Relaxed surfaces of LaBi3Ni4O12 (P1)

Miller indices refer to the conventional cell with roughly a = 5.5 Å, b = 5.7 Å, c = 7.9 Å, alpha = 92.2°, beta = 90.8°, gamma = 91.3°. A slab's termination, or an adsorbate's site, needn't be the most stable one. Unless it was free, the lattice is the bulk crystal's, which may come from another functional.

A (010) slab (6 Bi, 2 La, 8 Ni and 24 O atoms, net moment 0.2 μB), relaxed in RPBE with the first 18 atoms held:
40
Lattice="5.4482 0 0 -0.0081 7.7665 0 0 0 26.5283" pbc="T T F"
O 1.682 2.223 10.763
Bi 2.807 0.158 11.499
O 5.031 3.877 11.702
Ni 0.057 1.979 11.867
Ni 0.039 5.862 11.879
O 0.529 0.075 11.964
Bi 2.726 3.951 12.211
O 3.906 1.665 12.988
O 3.833 6.179 13.026
O 1.122 2.322 13.503
O 1.174 5.533 13.566
La 5.424 0.052 14.403
O 3.24 3.957 14.512
Ni 2.763 1.995 14.68
Ni 2.778 5.846 14.69
O 2.373 7.759 14.863
Bi 0.089 4.018 15.068
O 4.399 6.063 15.774
O 1.214 2.203 8.08
O 1.169 5.69 8.07
La 0.212 0.077 8.75
O 3.317 3.93 8.785
O 2.526 0.038 9.093
Ni 2.75 2.121 9.087
Ni 2.741 5.756 9.088
Bi 0.13 4.041 9.285
O 4.407 6.089 10
O 4.373 1.627 10.147
O 1.623 5.522 10.743
O 4.313 1.666 15.827
O 1.609 5.394 16.526
O 1.624 2.298 16.619
Bi 2.764 0.233 17.272
O 4.917 3.938 17.425
Ni 5.367 1.926 17.498
Ni 5.375 5.953 17.496
O 0.518 0.049 17.681
Bi 2.823 4.046 18.084
O 3.832 1.835 18.522
O 3.834 6.086 18.486

A (010) slab (6 Bi, 2 La, 8 Ni and 24 O atoms, net moment 0.1 μB), relaxed in RPBE with the first 28 atoms held:
40
Lattice="5.4482 0 0 -0.0081 7.7665 0 0 0 26.5283" pbc="T T F"
O 1.215 2.203 6.83
O 1.169 5.69 6.82
La 0.212 0.078 7.5
O 3.317 3.93 7.535
O 2.526 0.038 7.843
Ni 2.75 2.121 7.837
Ni 2.741 5.756 7.838
Bi 0.129 4.042 8.035
O 4.407 6.089 8.75
O 4.373 1.627 8.897
O 1.682 2.223 9.513
O 1.623 5.522 9.493
Bi 2.807 0.158 10.249
O 5.031 3.877 10.452
Ni 0.057 1.979 10.617
Ni 0.039 5.862 10.629
O 0.529 0.075 10.714
Bi 2.726 3.951 10.961
O 3.906 1.665 11.738
O 3.833 6.179 11.776
O 1.122 2.322 12.253
O 1.174 5.533 12.316
La 5.424 0.052 13.153
O 3.24 3.957 13.262
Ni 2.763 1.995 13.43
Ni 2.778 5.846 13.44
O 2.373 7.759 13.613
Bi 0.089 4.018 13.818
O 4.445 6.028 14.431
O 4.297 1.657 14.588
O 1.615 5.395 15.255
O 1.616 2.308 15.382
Bi 2.748 0.271 16.028
O 4.907 3.953 16.169
Ni 5.365 5.968 16.212
Ni 5.355 1.942 16.252
O 0.5 0.06 16.414
Bi 2.812 4.065 16.83
O 3.818 6.107 17.193
O 3.819 1.86 17.281

A (010) slab (6 Bi, 2 La, 8 Ni and 24 O atoms, net moment 0.3 μB), relaxed in RPBE with the first 28 atoms held:
40
Lattice="5.4482 0 0 -0.0081 7.7665 0 0 0 26.5283" pbc="T T F"
O 3.833 1.836 6.756
O 3.834 6.086 6.793
Bi 2.824 4.046 7.194
O 0.518 0.049 7.598
Ni 5.367 1.927 7.781
Ni 5.375 5.953 7.782
O 4.918 3.938 7.853
Bi 2.764 0.234 8.007
O 1.624 2.298 8.66
O 1.61 5.394 8.754
O 4.314 1.666 9.451
O 4.399 6.063 9.504
Bi 0.089 4.018 10.211
O 2.373 7.759 10.415
Ni 2.763 1.995 10.599
Ni 2.778 5.846 10.588
O 3.24 3.957 10.766
La 5.424 0.052 10.876
O 1.174 5.533 11.712
O 1.122 2.322 11.776
O 3.906 1.665 12.29
O 3.833 6.179 12.253
Bi 2.726 3.951 13.067
O 0.529 0.075 13.314
Ni 0.057 1.979 13.412
Ni 0.039 5.862 13.4
O 5.031 3.877 13.576
Bi 2.807 0.158 13.779
O 1.713 2.211 14.431
O 1.613 5.517 14.539
O 4.374 1.627 15.123
O 4.396 6.101 15.279
Bi 0.113 4.062 15.994
O 2.509 0.05 16.177
Ni 2.735 2.129 16.161
Ni 2.726 5.768 16.189
La 0.194 0.082 16.539
O 3.299 3.938 16.477
O 1.192 2.212 17.16
O 1.155 5.704 17.214

A (010) slab with N added as an adsorbate (6 Bi, 2 La, 1 N, 8 Ni and 24 O atoms, net moment 0.8 μB), relaxed in RPBE with the first 28 atoms held:
41
Lattice="5.4482 0 0 -0.0081 7.7665 0 0 0 26.5283" pbc="T T F"
O 3.833 1.836 6.756
O 3.834 6.086 6.793
Bi 2.824 4.046 7.194
O 0.518 0.049 7.598
Ni 5.367 1.927 7.781
Ni 5.375 5.953 7.782
O 4.918 3.938 7.853
Bi 2.764 0.234 8.007
O 1.624 2.298 8.66
O 1.61 5.394 8.754
O 4.314 1.666 9.451
O 4.399 6.063 9.504
Bi 0.089 4.018 10.211
O 2.373 7.759 10.415
Ni 2.763 1.995 10.599
Ni 2.778 5.846 10.588
O 3.24 3.957 10.766
La 5.424 0.052 10.876
O 1.174 5.533 11.712
O 1.122 2.322 11.776
O 3.906 1.665 12.29
O 3.833 6.179 12.253
Bi 2.726 3.951 13.067
O 0.529 0.075 13.314
Ni 0.057 1.979 13.412
Ni 0.039 5.862 13.4
O 5.031 3.877 13.576
Bi 2.807 0.158 13.779
O 1.629 2.158 14.4
O 1.579 5.445 14.582
O 4.452 1.554 14.888
O 4.353 6.065 15.316
Bi 0.033 4.238 16.038
O 2.441 7.671 16.056
Ni 2.655 5.871 16.285
La 0.156 0.309 16.524
O 3.414 4.363 17.132
O 1.035 5.833 17.234
O 1.098 2.361 17.593
Ni 2.738 2.825 17.809
N 3.891 1.788 18.227

A (010) slab with N added as an adsorbate (6 Bi, 2 La, 1 N, 8 Ni and 24 O atoms, net moment 0.8 μB), relaxed in RPBE with the first 28 atoms held:
41
Lattice="5.4482 0 0 -0.0081 7.7665 0 0 0 26.5283" pbc="T T F"
O 1.215 2.203 6.83
O 1.169 5.69 6.82
La 0.212 0.078 7.5
O 3.317 3.93 7.535
O 2.526 0.038 7.843
Ni 2.75 2.121 7.837
Ni 2.741 5.756 7.838
Bi 0.129 4.042 8.035
O 4.407 6.089 8.75
O 4.373 1.627 8.897
O 1.682 2.223 9.513
O 1.623 5.522 9.493
Bi 2.807 0.158 10.249
O 5.031 3.877 10.452
Ni 0.057 1.979 10.617
Ni 0.039 5.862 10.629
O 0.529 0.075 10.714
Bi 2.726 3.951 10.961
O 3.906 1.665 11.738
O 3.833 6.179 11.776
O 1.122 2.322 12.253
O 1.174 5.533 12.316
La 5.424 0.052 13.153
O 3.24 3.957 13.262
Ni 2.763 1.995 13.43
Ni 2.778 5.846 13.44
O 2.373 7.759 13.613
Bi 0.089 4.018 13.818
O 4.442 6.058 14.511
O 4.261 1.611 14.618
O 1.733 5.37 15.148
O 1.679 2.266 15.423
Bi 2.781 0.168 15.894
O 4.889 3.855 16.174
O 0.555 0.112 16.288
Ni 5.362 1.933 16.276
Ni 0.053 5.989 16.319
Bi 2.784 3.683 16.73
O 3.765 1.778 17.31
N 0.028 5.924 18.042
O 0.259 6.642 18.948

A (010) slab (6 Bi, 2 La, 8 Ni and 24 O atoms, net moment 1.8 μB), relaxed in RPBE with the first 28 atoms held:
40
Lattice="5.4482 0 0 -0.0081 7.7665 0 0 0 26.5283" pbc="T T F"
O 3.833 1.836 6.756
O 3.834 6.086 6.793
Bi 2.824 4.046 7.194
O 0.518 0.049 7.598
Ni 5.367 1.927 7.781
Ni 5.375 5.953 7.782
O 4.918 3.938 7.853
Bi 2.764 0.234 8.007
O 1.624 2.298 8.66
O 1.61 5.394 8.754
O 4.314 1.666 9.451
O 4.399 6.063 9.504
Bi 0.089 4.018 10.211
O 2.373 7.759 10.415
Ni 2.763 1.995 10.599
Ni 2.778 5.846 10.588
O 3.24 3.957 10.766
La 5.424 0.052 10.876
O 1.174 5.533 11.712
O 1.122 2.322 11.776
O 3.906 1.665 12.29
O 3.833 6.179 12.253
Bi 2.726 3.951 13.067
O 0.529 0.075 13.314
Ni 0.057 1.979 13.412
Ni 0.039 5.862 13.4
O 5.031 3.877 13.576
Bi 2.807 0.158 13.779
O 1.616 2.153 14.424
O 1.561 5.428 14.594
O 4.446 1.559 14.884
O 4.357 6.023 15.316
Bi 0.011 4.21 15.995
O 2.487 7.67 16.047
Ni 2.665 5.86 16.277
La 0.216 0.236 16.468
O 3.255 4.196 16.966
O 1.036 5.815 17.225
Ni 2.195 2.946 17.638
O 0.888 1.908 17.988

A (010) slab with C added as an adsorbate (6 Bi, 1 C, 2 La, 8 Ni and 24 O atoms, net moment 1.6 μB), relaxed in RPBE with the first 28 atoms held:
41
Lattice="5.4482 0 0 -0.0081 7.7665 0 0 0 26.5283" pbc="T T F"
O 1.215 2.203 6.83
O 1.169 5.69 6.82
La 0.212 0.078 7.5
O 3.317 3.93 7.535
O 2.526 0.038 7.843
Ni 2.75 2.121 7.837
Ni 2.741 5.756 7.838
Bi 0.129 4.042 8.035
O 4.407 6.089 8.75
O 4.373 1.627 8.897
O 1.682 2.223 9.513
O 1.623 5.522 9.493
Bi 2.807 0.158 10.249
O 5.031 3.877 10.452
Ni 0.057 1.979 10.617
Ni 0.039 5.862 10.629
O 0.529 0.075 10.714
Bi 2.726 3.951 10.961
O 3.906 1.665 11.738
O 3.833 6.179 11.776
O 1.122 2.322 12.253
O 1.174 5.533 12.316
La 5.424 0.052 13.153
O 3.24 3.957 13.262
Ni 2.763 1.995 13.43
Ni 2.778 5.846 13.44
O 2.373 7.759 13.613
Bi 0.089 4.018 13.818
O 4.419 6.054 14.519
O 4.274 1.606 14.646
O 1.719 5.28 15.225
O 1.727 2.29 15.729
Bi 3.032 0.417 15.951
O 4.949 3.902 16.257
Ni 0.328 5.762 16.387
Ni 0.109 2.206 16.791
Bi 2.826 3.811 16.91
C 0.34 7.226 17.449
O 3.876 1.933 17.52
O 0.882 0.57 17.717
O 4.779 6.602 17.909

A (010) slab with CO added as an adsorbate (6 Bi, 1 C, 2 La, 8 Ni and 25 O atoms, net moment 2 μB), relaxed in r2SCAN with the first 28 atoms held:
42
Lattice="5.3534 0 0 0.0037 7.6864 0 0 0 26.4033" pbc="T T F"
O 1.725 2.436 6.718
O 1.948 5.446 6.882
Bi 2.857 7.568 7.148
O 4.86 3.868 7.415
O 0.823 0.184 7.747
Ni 0.234 2.095 7.691
Ni 0.23 5.711 7.745
Bi 2.793 3.769 7.963
O 3.922 1.651 8.512
O 3.874 6.393 8.638
O 1.287 2.525 9.287
O 1.129 5.549 9.448
La 0.082 0.132 10.136
O 3.351 4.007 10.098
Ni 2.841 2.089 10.475
Ni 2.824 5.898 10.457
O 2.42 0.128 10.818
Bi 0.168 4.104 10.782
O 4.558 6.119 11.452
O 4.402 1.619 11.717
O 1.803 5.398 12.187
O 1.899 2.476 12.25
Bi 2.924 0.376 12.928
O 4.807 4.031 13.154
Ni 0.148 5.943 13.235
Ni 0.171 2.146 13.28
O 0.841 0.196 13.373
Bi 2.702 4.038 13.642
O 3.876 6.488 14.201
O 3.873 1.711 14.398
O 1.331 5.494 15.12
O 1.338 2.649 15.206
La 5.341 0.274 15.799
O 3.667 4.179 15.784
Ni 3.041 5.87 15.981
Ni 3.012 2.403 16.182
O 2.506 7.642 16.215
Bi 0.324 4.125 16.701
O 4.523 6.127 16.982
C 2.459 0.911 17.111
O 4.591 2.161 17.057
O 1.993 0.9 18.215

A (010) slab with CO added as an adsorbate (6 Bi, 1 C, 2 La, 8 Ni and 25 O atoms, net moment 2 μB), relaxed in r2SCAN with the first 28 atoms held:
42
Lattice="5.3534 0 0 0.0037 7.6864 0 0 0 26.4033" pbc="T T F"
O 1.725 2.436 6.718
O 1.948 5.446 6.882
Bi 2.857 7.568 7.148
O 4.86 3.868 7.415
O 0.823 0.184 7.747
Ni 0.234 2.095 7.691
Ni 0.23 5.711 7.745
Bi 2.793 3.769 7.963
O 3.922 1.651 8.512
O 3.874 6.393 8.638
O 1.287 2.525 9.287
O 1.129 5.549 9.448
La 0.082 0.132 10.136
O 3.351 4.007 10.098
Ni 2.841 2.089 10.475
Ni 2.824 5.898 10.457
O 2.42 0.128 10.818
Bi 0.168 4.104 10.782
O 4.558 6.119 11.452
O 4.402 1.619 11.717
O 1.803 5.398 12.187
O 1.899 2.476 12.25
Bi 2.924 0.376 12.928
O 4.807 4.031 13.154
Ni 0.148 5.943 13.235
Ni 0.171 2.146 13.28
O 0.841 0.196 13.373
Bi 2.702 4.038 13.642
O 3.863 6.472 14.14
O 3.867 1.731 14.344
O 1.306 2.716 14.904
O 1.346 5.505 14.908
O 3.489 4.185 15.72
La 0.146 0.241 15.824
Ni 3.001 6.036 15.878
Ni 2.963 2.07 16.095
O 2.443 0.089 16.182
Bi 0.211 4.092 16.502
O 4.486 6.135 16.903
O 4.74 2.118 16.966
C 2.36 2.169 17.921
O 2.319 2.004 19.04

A (010) slab with CO added as an adsorbate (6 Bi, 1 C, 2 La, 8 Ni and 25 O atoms, net moment 2 μB), relaxed in r2SCAN with the first 28 atoms held:
42
Lattice="5.3534 0 0 0.0037 7.6864 0 0 0 26.4033" pbc="T T F"
O 1.725 2.436 6.718
O 1.948 5.446 6.882
Bi 2.857 7.568 7.148
O 4.86 3.868 7.415
O 0.823 0.184 7.747
Ni 0.234 2.095 7.691
Ni 0.23 5.711 7.745
Bi 2.793 3.769 7.963
O 3.922 1.651 8.512
O 3.874 6.393 8.638
O 1.287 2.525 9.287
O 1.129 5.549 9.448
La 0.082 0.132 10.136
O 3.351 4.007 10.098
Ni 2.841 2.089 10.475
Ni 2.824 5.898 10.457
O 2.42 0.128 10.818
Bi 0.168 4.104 10.782
O 4.558 6.119 11.452
O 4.402 1.619 11.717
O 1.803 5.398 12.187
O 1.899 2.476 12.25
Bi 2.924 0.376 12.928
O 4.807 4.031 13.154
Ni 0.148 5.943 13.235
Ni 0.171 2.146 13.28
O 0.841 0.196 13.373
Bi 2.702 4.038 13.642
O 3.862 6.473 14.142
O 3.885 1.746 14.305
O 1.326 5.502 14.927
O 1.302 2.686 14.954
O 3.471 4.192 15.727
La 0.16 0.243 15.881
Ni 2.991 6.047 15.877
Ni 2.998 2.036 15.989
O 2.456 0.137 16.164
Bi 0.178 4.07 16.531
O 4.467 6.126 16.922
O 4.607 2.132 16.991
C 0.37 0.232 18.874
O 0.064 0.298 19.956

A (010) slab with CO added as an adsorbate (6 Bi, 1 C, 2 La, 8 Ni and 25 O atoms, net moment 2 μB), relaxed in r2SCAN with the first 28 atoms held:
42
Lattice="5.3534 0 0 0.0037 7.6864 0 0 0 26.4033" pbc="T T F"
O 4.609 2.116 6.927
O 4.459 6.127 6.969
Bi 0.161 4.066 7.362
O 2.414 0.134 7.678
Ni 2.98 2.028 7.907
La 0.13 0.234 8.04
Ni 2.963 6.045 7.992
O 3.455 4.191 8.167
O 1.298 2.685 8.954
O 1.31 5.499 8.966
O 3.875 1.743 9.596
O 3.818 6.494 9.696
Bi 2.702 4.038 10.261
O 0.841 0.196 10.531
Ni 0.171 2.146 10.624
O 4.807 4.031 10.75
Ni 0.148 5.943 10.668
Bi 2.924 0.376 10.975
O 1.899 2.476 11.653
O 1.803 5.398 11.717
O 4.402 1.619 12.187
O 4.558 6.119 12.451
O 2.42 0.128 13.086
Bi 0.168 4.104 13.121
Ni 2.841 2.089 13.428
Ni 2.824 5.898 13.446
La 0.082 0.132 13.767
O 3.351 4.007 13.805
O 1.111 5.535 14.551
O 1.294 2.467 14.666
O 3.74 6.512 15.277
O 3.909 1.721 15.491
Bi 2.629 3.767 15.881
O 0.825 0.099 16.18
Ni 0.063 5.903 16.161
Ni 0.281 1.937 16.343
O 5.241 3.819 16.564
Bi 2.921 0.253 16.842
O 1.816 2.147 17.243
C 4.866 4.151 17.881
O 4.88 5.428 18.015
O 4.524 3.256 18.625

A (010) slab (6 Bi, 2 La, 8 Ni and 24 O atoms, net moment 2 μB), relaxed in r2SCAN with the first 28 atoms held:
40
Lattice="5.3534 0 0 0.0037 7.6864 0 0 0 26.4033" pbc="T T F"
O 1.725 2.436 6.718
O 1.948 5.446 6.882
Bi 2.857 7.568 7.148
O 4.86 3.868 7.415
O 0.823 0.184 7.747
Ni 0.234 2.095 7.691
Ni 0.23 5.711 7.745
Bi 2.793 3.769 7.963
O 3.922 1.651 8.512
O 3.874 6.393 8.638
O 1.287 2.525 9.287
O 1.129 5.549 9.448
La 0.082 0.132 10.136
O 3.351 4.007 10.098
Ni 2.841 2.089 10.475
Ni 2.824 5.898 10.457
O 2.42 0.128 10.818
Bi 0.168 4.104 10.782
O 4.558 6.119 11.452
O 4.402 1.619 11.717
O 1.803 5.398 12.187
O 1.899 2.476 12.25
Bi 2.924 0.376 12.928
O 4.807 4.031 13.154
Ni 0.148 5.943 13.235
Ni 0.171 2.146 13.28
O 0.841 0.196 13.373
Bi 2.702 4.038 13.642
O 3.862 6.479 14.146
O 3.882 1.744 14.304
O 1.305 2.687 14.947
O 1.334 5.498 14.927
O 3.474 4.19 15.73
La 0.147 0.239 15.857
Ni 2.992 6.045 15.883
Ni 2.999 2.03 15.994
O 2.44 0.132 16.184
Bi 0.178 4.065 16.54
O 4.485 6.129 16.912
O 4.626 2.116 16.976

A (112) slab (12 Bi, 4 La, 16 Ni and 48 O atoms), relaxed in r2SCAN+rVV10+U with the first 30 atoms held:
80
Lattice="7.7801 0 0 -0.5321 11.0621 0 0 0 26.3327" pbc="T T F"
Bi 3.64 5.217 11.567
La -0.17 5.49 11.693
Ni 2.123 2.484 11.844
Ni 5.722 8.098 11.834
Ni 5.997 2.47 11.876
O 4.063 3.14 11.887
Ni 1.849 8.055 11.884
O 0.171 1.798 12.033
Bi 3.877 10.55 11.952
Bi 0.177 10.721 11.988
O 3.82 8.161 12.64
O 6.159 9.919 12.744
O 2.478 0.754 12.833
O 1.279 6.555 13.096
O 6.58 3.935 13.236
O 1.124 9.312 13.289
O 6.224 7.022 13.507
O 5.836 1.468 13.673
O 1.673 3.443 13.662
O 3.886 5.321 13.686
Bi -0.057 2.445 14.275
La 3.913 2.718 14.401
Ni 2.025 5.326 14.542
O 0.366 0.368 14.595
Ni 5.932 5.283 14.592
Ni 1.768 10.76 14.585
Ni 5.674 10.775 14.552
Bi 0.18 7.778 14.66
Bi 4.26 7.949 14.696
O 3.722 10.088 14.741
O 6.024 9.511 8.105
O 6.545 1.263 8.225
O 1.313 3.53 8.158
O 5.483 6.94 8.303
O 1.265 8.819 8.293
O 3.422 10.867 8.511
La 3.638 8.387 8.741
Bi 4.146 2.028 8.925
Bi 7.261 7.979 8.902
Ni 1.893 5.083 9.226
Ni 5.781 5.277 9.238
O 0.01 5.923 9.153
Ni 1.56 10.631 9.189
Bi 0.232 2.279 9.298
Ni 5.543 10.817 9.296
O 3.913 4.554 9.416
O -0.319 10.964 9.939
O 2.237 1.516 9.951
O 6.585 3.547 10.191
O 2.568 6.751 10.446
O 4.931 9.358 10.392
O 5.296 1.058 10.521
O 2.067 9.799 10.876
O 1.743 4.238 11.012
O 5.418 6.187 11.014
O -0.227 8.134 10.985
O 0.11 5.369 15.296
O 2.453 7.125 15.439
O 6.079 9.089 15.593
O 2.878 1.153 15.783
O 5.343 3.871 15.821
O 5.174 6.533 15.985
O 2.441 4.235 16.343
O 0.198 2.447 16.421
O 1.556 9.627 16.402
O 5.824 0.713 16.614
La -0.197 11.031 17.029
Ni 2.326 2.409 17.213
Ni 6.068 2.636 17.187
Ni 2.088 7.876 17.244
Ni 5.815 7.923 17.183
Bi 3.346 10.809 17.154
Bi 0.475 5.315 17.341
O -0.118 7.362 17.398
O 3.983 8.602 17.407
Bi 4.196 4.874 17.526
O 4.164 2.786 17.946
O 6.746 4.263 18.203
O 2.151 6.131 18.234
O 2.072 0.78 18.251

A (1-11) slab (9 Bi, 3 La, 12 Ni and 36 O atoms, net moment 2 μB), relaxed in r2SCAN+rVV10+U with the first 23 atoms held:
60
Lattice="7.7602 0 0 3.9044 8.5909 0 0 0 26.47" pbc="T T F"
O 6.465 5.893 11.316
O 7.713 8.391 11.645
O 6.428 3.155 11.658
Ni 5.751 7.814 11.815
Ni 9.698 7.825 11.806
O 9.247 3.93 11.972
O 1.202 1.159 12.232
O 3.827 7.372 12.325
Bi 7.519 4.883 12.809
La 3.536 5.172 12.855
O 3.773 2.296 13.071
O 5.84 0.611 13.282
O 8.936 6.388 13.344
Ni 1.829 2.635 13.522
Ni 5.742 2.639 13.544
O 6.174 7.532 13.819
O 5.673 4.691 13.886
O 7.703 3.052 14.032
Bi 3.878 0.289 14.071
Bi 0.085 0.073 14.183
O 2.391 4.199 14.812
O 3.639 6.696 15.141
O 2.354 1.461 15.154
O 10.287 7.412 8.004
Ni 6.036 0.73 8.501
O 7.926 1.346 8.474
O 5.576 5.705 8.502
Ni 2.001 0.841 8.587
O 3.906 0.37 8.772
O 5.474 2.595 9.043
Bi 3.888 6.624 9.308
La 7.678 6.695 9.285
O 7.913 4.094 9.629
O 2.252 2.348 9.817
O 5.354 8.02 9.889
Ni 5.905 4.321 9.962
Ni 2.044 4.319 10.149
O 3.98 4.703 10.431
O 6.306 0.538 10.465
Bi 7.899 2.048 10.5
O 9.758 6.315 10.457
Bi 4.219 1.723 10.589
Ni 9.419 6.061 15.261
Ni 5.645 6.147 15.356
O 5.166 2.213 15.541
O 7.504 5.578 15.84
O 8.67 7.967 15.772
La 7.236 3.352 16.298
Bi 3.379 3.36 16.451
O 7.27 0.672 16.631
Ni 5.363 0.893 16.895
O 4.931 4.692 16.882
O 5.91 7.611 16.853
Ni 1.884 0.938 16.984
O 9.815 5.691 17.171
O 1.525 2.832 17.334
Bi 3.582 7.154 17.527
O 3.758 1.527 17.557
Bi 7.814 6.769 17.678
O 9.392 8.227 18.208

A (112) slab (18 Bi, 6 La, 24 Ni and 72 O atoms), relaxed in r2SCAN+rVV10+U with the first 45 atoms held:
120
Lattice="7.7801 0 0 -0.5321 11.0621 0 0 0 31.7491" pbc="T T F"
O 2.478 0.754 12.833
O 1.279 6.555 13.096
O 6.58 3.935 13.236
O 1.124 9.312 13.289
O 6.224 7.022 13.507
O 5.836 1.468 13.673
O 1.673 3.443 13.662
O 3.886 5.321 13.686
Bi -0.057 2.445 14.275
La 3.913 2.718 14.401
Ni 2.025 5.326 14.542
O 0.366 0.368 14.595
Ni 5.932 5.283 14.592
Ni 1.768 10.76 14.585
Ni 5.674 10.775 14.552
Bi 0.18 7.778 14.66
Bi 4.26 7.949 14.696
O 3.722 10.088 14.741
O 0.123 5.389 15.348
O 2.462 7.147 15.452
O 6.029 9.044 15.541
O 5.362 3.783 15.805
O 2.883 1.163 15.945
O 5.207 6.54 15.997
O 2.527 4.25 16.216
O 5.756 0.671 16.37
O 0.189 2.549 16.394
O 1.607 9.758 16.381
Bi 3.494 10.736 16.983
La -0.316 11.009 17.109
Ni 2.235 2.511 17.301
Ni 6.108 2.554 17.25
Ni 1.977 8.003 17.261
Ni 5.851 7.988 17.293
O 3.917 8.659 17.303
Bi 4.263 5.006 17.368
Bi 0.563 5.178 17.404
O 0.025 7.316 17.449
O 4.206 2.617 18.056
O 6.545 4.375 18.16
O 2.331 6.272 18.249
O 1.664 1.011 18.513
O 1.51 3.768 18.705
O 6.433 9.453 18.653
O 6.61 1.478 18.924
O 6.025 9.47 8.132
O 1.291 3.457 8.192
O 6.568 1.217 8.273
O 5.517 6.904 8.279
O 1.291 8.776 8.295
O 3.429 10.819 8.484
La 3.677 8.35 8.736
Bi 4.148 1.945 8.872
Bi 7.284 7.95 8.902
O 0.038 5.895 9.145
Ni 1.887 5.034 9.201
Ni 5.823 5.242 9.215
Ni 1.575 10.582 9.19
Ni 5.552 10.778 9.329
Bi 0.236 2.225 9.385
O 3.931 4.522 9.395
O -0.293 10.872 9.939
O 2.269 1.463 9.955
O 6.569 3.553 10.178
O 2.589 6.725 10.428
O 4.909 9.348 10.419
O 5.27 1.031 10.519
O 2.076 9.784 10.896
O 1.76 4.213 10.999
O 5.447 6.179 10.992
O -0.21 8.096 10.992
Bi 3.679 5.172 11.482
La -0.136 5.486 11.694
O 0.162 1.784 11.844
Ni 2.129 2.466 11.843
Ni 5.967 2.481 11.823
Ni 5.729 8.089 11.847
O 4.063 3.106 11.941
Ni 1.87 8.014 11.852
Bi 3.853 10.556 12.007
Bi 0.202 10.687 11.992
O 3.829 8.198 12.637
O 6.156 9.932 12.736
O 5.704 6.985 19.144
O 1.545 8.972 19.088
O 3.728 10.84 19.101
Bi -0.176 7.955 19.681
La 3.804 8.275 19.816
Ni 2.203 5.17 19.972
Ni 6.061 5.238 20.033
O 0.233 5.861 20.018
Ni 1.874 10.847 19.962
Ni 5.758 10.844 19.996
Bi 0.563 2.254 20.09
Bi 4.619 2.443 20.113
O 4.143 4.535 20.182
O -0.044 10.91 20.712
O 2.825 1.598 20.853
O 6.476 3.549 21.036
O 2.766 6.662 21.174
O 5.206 9.429 21.244
O 5.529 1.017 21.395
O 1.965 4.086 21.819
O 0.066 7.971 21.823
O 2.3 9.768 21.753
O 5.692 6.231 22.045
La 0.204 5.484 22.437
Ni 6.188 2.384 22.609
Bi 3.733 5.29 22.595
Ni 2.185 7.933 22.594
Ni 5.933 8.163 22.588
Ni 2.481 2.341 22.668
O 0.258 1.826 22.816
O 4.366 3.074 22.846
Bi 0.325 10.845 22.754
Bi 4.051 10.4 22.944
O 4.024 8.306 23.338
O 6.611 9.778 23.622
O 2.532 0.593 23.651
O 1.938 6.316 23.657
